Relaxed structures: amorphous Fe57B26Al17

A learned potential made each cell by melting and quenching, and DFT then relaxed it at 0 K.

A cell of the glass, with its volume free (Al17B25Fe56), relaxed in r2SCAN:
98
Lattice="10.09 0 0 0 10.09 0 0 0 10.09" pbc="T T T"
B 2.954 0.054 0.003
Al 8.12 6.082 0.043
Fe 2.975 2.251 0.133
Fe 9.21 0.024 0.152
Fe 7.181 8.543 0.172
B 1.376 6.282 0.252
Fe 8.253 2.121 0.67
Fe 6.794 4.086 0.683
Fe 5.945 6.413 0.967
Fe 3.503 6.658 1.063
Fe 4.356 0.653 1.279
Fe 1.477 0.393 1.482
B 4.578 3.09 1.532
B 3.153 8.932 1.486
B 8.677 3.91 1.647
Fe 0.016 5.432 1.56
B 10.08 9.108 1.611
Fe 6.842 0.36 1.689
Fe 0.488 2.841 1.832
Al 2.496 4.521 1.811
B 5.214 4.697 1.935
Fe 8.569 7.792 2.045
Fe 1.384 7.658 2.065
Al 5.307 8.555 2.118
Fe 8.987 0.698 2.594
Al 6.588 2.693 2.655
Al 2.946 2.107 2.751
Fe 7.575 5.26 2.781
B 3.342 7.777 2.927
B 6.758 7.176 2.974
Fe 4.902 6.321 3.245
Fe 2.833 9.745 3.395
Fe 9.014 3.248 3.646
Fe 0.323 9.183 3.61
Al 5.068 0.616 3.715
Fe 4.293 4 3.684
Fe 2.558 6.079 3.75
Fe 0.094 6.455 3.689
Fe 1.336 3.992 3.936
B 8.161 6.95 3.925
Al 0.898 1.464 4.133
Fe 7.082 9.029 4.215
B 8.929 0.071 4.698
Fe 7.207 1.445 4.701
Fe 6.796 3.932 4.83
Fe 4.467 8.274 4.812
B 5.332 2.533 4.952
Fe 6.492 6.62 5.048
Al 1.849 8.113 5.068
B 2.921 4.6 5.176
Fe 3.225 2.545 5.338
Fe 8.649 5.302 5.255
Fe 9.201 8.041 5.321
B 9.123 1.573 5.533
B 8.413 3.087 5.724
Fe 2.836 0.25 5.771
Fe 0.358 3.206 5.96
Al 0.883 5.786 5.989
Fe 4.844 4.402 6.131
Fe 3.382 6.381 6.096
B 6.381 8.361 6.085
Fe 0.407 0.15 6.25
Al 5.41 0.323 6.251
B 6.765 5.248 6.52
Fe 8.036 9.755 6.621
Al 6.556 2.636 7.05
Fe 2.389 4.331 7.177
Fe 5.413 6.801 7.22
Al 7.992 6.977 7.388
Al 3.517 8.562 7.383
Al 2.003 1.998 7.459
Fe 8.487 4.377 7.468
Al 0.461 8.113 7.542
Fe 9.137 2.04 7.737
B 0.449 3.788 7.984
B 4.184 5.161 7.97
B 9.514 0.023 8.14
Fe 4.213 3.019 8.107
Fe 6.223 8.925 8.088
Fe 4.223 0.63 8.529
Fe 6.302 4.846 8.549
Fe 1.536 0.031 8.56
Fe 0.104 5.855 8.562
Fe 2.68 6.407 8.559
B 8.33 8.966 8.622
Fe 7.34 0.81 8.847
B 7.528 3.035 8.99
B 6.19 7.104 9.133
B 4.678 6.299 9.258
Fe 1.719 4.291 9.625
Al 0.576 1.947 9.701
Fe 9.294 3.954 9.715
Fe 4.476 8.413 9.746
B 5.754 0.028 9.915
Fe 5.698 2.18 9.927
Al 1.968 8.272 9.865
Fe 4.235 4.449 10.044
Fe 9.742 7.818 9.955

A cell of the glass, with its volume free (Al17B27Fe58), relaxed in r2SCAN:
102
Lattice="10.2155 0 0 0 10.2155 0 0 0 10.2155" pbc="T T T"
Fe 2.924 4.91 0.001
Fe 9.553 7.267 0.042
Fe 0.086 0.95 0.334
Fe 7.252 1.405 0.29
Fe 5.088 2.37 0.269
B 6.92 3.524 0.387
B 2.19 0.379 0.542
Fe 0.842 3.787 0.661
Fe 7.973 9.329 0.776
B 1.089 5.903 0.958
B 2.572 6.834 0.961
B 9.989 9.132 1.204
Fe 8.827 3.168 1.33
B 5.494 4.111 1.44
B 1.641 1.788 1.562
Fe 4.582 6.112 1.551
Fe 3.317 8.727 1.594
Al 3.33 3.305 1.815
Al 5.753 8.198 1.753
Fe 5.848 0.407 1.857
Fe 7.177 5.194 1.862
Fe 3.511 0.865 2.06
Fe 0.89 7.646 2.115
Al 8.298 7.353 2.159
Fe 8.747 0.814 2.29
Fe 6.736 2.721 2.369
Fe 9.924 5.386 2.442
Fe 1.12 10.107 2.538
Fe 2.383 5.422 2.595
B 7.311 9.474 2.78
Al 0.472 3.073 3.002
B 8.332 4.115 3.177
B 6.153 6.397 3.235
Fe 4.982 4.594 3.345
B 2.483 8.389 3.416
B 8.456 2.452 3.584
Fe 4.224 7.148 3.726
B 9.96 7.128 3.739
Fe 9.14 9.106 3.694
Al 4.832 2.104 3.786
B 3.097 3.777 3.839
Fe 2.272 1.85 3.956
Al 4.904 9.657 3.953
B 2.623 10.089 3.994
Fe 7.09 0.862 4.146
B 0.858 8.562 4.097
Fe 8.021 5.948 4.24
Fe 6.739 8.126 4.222
Fe 1.736 6.739 4.473
Al 9.821 1.097 4.627
B 3.413 5.314 4.564
Fe 6.831 3.498 4.696
B 10.162 5.769 4.793
Fe 9.388 3.859 5.05
Fe 1.569 4.335 5.098
Fe 5.588 5.743 5.279
Fe 3.195 8.63 5.315
Fe 3.856 3.355 5.74
B 4.984 7.685 5.723
Fe 9.754 7.821 5.738
Al 3.447 0.723 5.915
Fe 1.185 9.833 5.906
Al 7.983 9.779 6.018
Fe 5.786 1.718 6.086
B 9.07 5.752 6.142
Al 7.314 7.255 6.35
Al 1.202 2.184 6.41
Fe 3.35 6.333 6.384
B 1.732 7.804 6.435
Al 8.172 2.239 6.589
Fe 5.546 9.457 6.58
Fe 7.415 4.7 6.709
Fe 0.876 5.983 6.678
Fe 4.917 4.651 7.428
Fe 9.776 0.395 7.632
Al 2.406 4.189 7.749
Al 9.782 4.227 7.661
Fe 3.343 8.703 7.731
Fe 5.452 7.056 7.772
Fe 0.437 8.355 7.957
Al 4.309 1.772 8.067
Fe 8.873 6.523 8.097
Fe 6.765 0.716 8.206
Fe 1.942 0.376 8.435
B 6.857 5.633 8.412
Fe 7.869 8.755 8.378
Fe 6.449 3.2 8.514
B 5.539 8.94 8.654
Fe 0.787 2.487 8.864
Al 1.279 6.288 9.005
Fe 8.696 2.554 9.109
B 4.195 3.706 9.1
B 8.588 0.416 9.308
B 9.672 9.301 9.615
Al 4.108 7.384 9.72
Fe 8.329 4.921 9.798
Fe 5.554 5.049 9.874
Fe 6.904 7.149 9.948
Fe 4.11 10.105 9.878
Fe 2.758 2.255 9.972
Fe 1.549 8.756 10.113
B 6.199 9.662 10.051

A cell of the glass, with its volume free (Al17B25Fe56), relaxed in r2SCAN:
98
Lattice="10.1197 0 0 0 10.1197 0 0 0 10.1197" pbc="T T T"
B 6.761 1.843 0.163
Fe 3.122 6.169 0.243
Al 0.645 6.223 0.433
Fe 3.399 8.544 0.668
Fe 9.715 0.319 0.784
Fe 5.077 0.736 0.787
Fe 8.1 3.384 0.774
B 5.006 7.144 0.846
B 0.042 4.115 0.926
Fe 5.838 5.196 0.919
Fe 8.552 5.761 1.288
Al 8.348 8.461 1.511
Fe 1.067 8.28 1.624
Fe 6.004 2.878 1.783
Al 2.146 4.489 1.849
Al 1.532 0.661 2.124
Fe 7.654 0.971 2.133
Al 5.787 8.877 2.13
Al 3.628 2.333 2.216
Fe 9.909 2.377 2.285
B 7.127 4.531 2.44
Fe 3.674 9.898 2.467
Fe 6.714 6.691 2.584
Fe 3.806 7.129 2.675
Fe 10.047 4.675 2.934
Fe 9.529 7.133 3.12
Fe 9.549 9.749 3.133
Al 4.914 4.767 3.162
B 8.177 5.382 3.503
Al 5.589 1.116 3.74
Fe 1.614 6.389 3.692
B 9.023 1.582 3.922
Fe 1.8 8.857 3.863
Fe 7.547 3.098 3.985
Fe 2.176 3.441 4.035
Fe 7.418 8.799 3.959
B 7.655 0.721 4.289
Al 3.009 1.008 4.374
B 7.815 6.848 4.359
Fe 0.663 0.867 4.625
Fe 4.426 9.155 4.618
Fe 5.493 7.101 4.663
B 3.133 7.548 4.844
Al 10.037 3.236 4.918
Fe 4.416 3.103 4.97
Fe 3.512 5.556 4.96
B 1.43 4.962 5.215
Fe 6.842 5.135 5.222
Fe 9.463 5.682 5.304
Fe 10.006 8.221 5.261
B 8.792 9.843 5.267
Fe 8.718 1.572 6.13
B 2.822 4.065 6.118
Al 6.653 0.004 6.163
Fe 1.924 2.082 6.227
Fe 7.666 7.68 6.173
Fe 4.382 1.051 6.314
Fe 1.594 6.806 6.296
Fe 2.385 9.39 6.319
B 0.228 10.103 6.325
Fe 6.34 2.579 6.364
Fe 5.037 4.794 6.73
B 5.915 6.674 6.658
B 4.667 9.27 6.661
Fe 4.037 7.417 6.751
Al 8.423 3.908 6.932
Fe 0.918 4.125 7.136
B 0.605 8.596 7.254
Fe 8.735 9.447 7.413
Fe 9.683 6.79 7.597
Fe 3.649 3.029 7.729
B 2.856 1.084 7.808
Fe 3.004 5.439 7.824
Fe 7.337 5.891 7.803
Fe 6.067 8.442 7.962
Fe 0.96 0.333 8.313
B 1.791 2.369 8.35
B 1.116 5.744 8.408
B 7.977 7.851 8.405
Al 5.441 1.374 8.512
Fe 7.979 1.911 8.531
Al 3.662 9.329 8.592
Fe 6.389 3.764 8.757
Al 5.087 6.233 8.83
Fe 1.827 7.72 8.765
B 9.131 0.363 9.02
Fe 9.383 4.65 9.119
B 8.632 6.543 9.399
Fe 1.742 4.088 9.528
Fe 9.754 8.489 9.462
Al 0.108 2.334 9.719
B 7.425 5.267 9.748
Fe 7.241 9.874 9.776
Fe 2.799 1.273 9.943
B 5.347 8.73 9.975
Al 4.148 3.679 10.066
Fe 6.886 7.361 10.098
B 1.586 9.544 10.086

A cell of the glass, with its volume free (Al17B27Fe58), relaxed in r2SCAN:
102
Lattice="10.2492 0 0 0 10.2492 0 0 0 10.2492" pbc="T T T"
Al 1.757 0.33 0.173
Fe 9.27 1.023 0.236
Fe 4.326 9.268 0.226
Al 4.404 6.665 0.285
Fe 2.074 3.052 0.535
Fe 8.361 3.504 0.574
Fe 4.332 4.077 0.553
Fe 6.735 10.188 0.55
Fe 2.148 5.459 0.667
Al 0.043 6.69 0.78
Fe 6.015 2.564 0.914
B 0.249 2.321 1.323
B 7.721 1.7 1.431
Fe 2.382 7.862 1.395
Fe 3.936 1.294 1.464
Fe 0.129 4.297 1.557
Fe 0.27 9.089 1.578
Fe 6.275 5.236 1.66
Al 7.673 7.579 1.752
B 0.287 0.815 2.026
B 5.42 9.733 2.031
B 3.812 9.162 2.184
B 3.276 3.171 2.27
Fe 8.519 10.17 2.287
B 7.256 3.287 2.498
B 1.921 4.316 2.5
Al 3.566 5.745 2.582
Fe 5.217 7.646 2.607
Fe 8.614 5.275 2.697
Fe 2.199 10.211 2.724
Fe 6.384 1.134 2.881
Fe 1.506 2.286 2.947
Fe 9.116 2.364 2.927
Fe 5.165 3.329 3.026
Fe 1.082 6.318 3.093
B 1.186 8.384 3.232
B 3.493 1.808 3.518
Fe 9.359 8.004 3.584
Fe 6.904 9.062 3.623
B 6.794 4.527 3.76
Fe 4.474 10.162 3.809
Fe 3.037 8.153 4.018
Al 0.162 0.026 4.066
Fe 5.139 5.677 4.219
Fe 7.342 6.68 4.234
Fe 3.112 3.871 4.255
Al 0.477 4.184 4.283
B 9.485 6.104 4.406
Fe 7.111 2.576 4.617
B 6.177 0.51 4.865
Fe 8.309 0.57 4.922
B 9.366 2.482 4.943
B 5.499 3.899 5.031
Al 2.503 0.303 5.246
Fe 8.364 4.452 5.247
Al 5.198 7.854 5.206
Fe 4.708 1.95 5.272
Al 3.004 6.118 5.335
Al 0.753 7.601 5.399
B 6.879 9.363 5.661
Fe 0.343 1.217 6.307
Al 2.279 2.892 6.317
B 8.375 2.358 6.387
Al 6.344 5.722 6.381
Fe 8.987 8.998 6.378
Fe 4.658 9.899 6.395
Fe 4.254 4.406 6.614
Fe 10.079 3.659 6.727
Fe 2.699 8.289 6.653
Fe 6.781 0.923 6.821
Al 9.08 6.191 6.765
B 1.041 9.465 6.827
Fe 6.406 3.295 6.859
B 8.823 0.715 7.076
Fe 1.417 5.515 7.104
Fe 6.729 8.152 7.183
Fe 2.656 0.446 7.767
Al 4.551 2.06 7.833
Fe 0.194 7.745 7.993
Al 4.512 7.688 8.074
Fe 7.939 4.393 8.217
B 7.262 6.407 8.261
B 8.382 7.73 8.335
Fe 9.112 2.257 8.429
Fe 0.107 0.029 8.477
B 1.814 8.968 8.453
Fe 1.348 2.28 8.585
Fe 7.977 9.896 8.598
Fe 5.582 9.969 8.583
Al 2.945 4.411 8.743
Fe 5.55 5.298 8.749
Fe 6.825 2.008 9.093
Fe 0.271 4.796 9.149
Fe 2.27 6.95 9.063
B 3.272 1.753 9.64
Fe 6.564 7.856 9.703
B 4.931 1.195 9.889
B 0.914 8.525 9.877
B 0 2.959 10.019
B 6.582 4.132 9.97
Fe 8.105 5.859 10.128
Fe 8.999 8.552 10.117
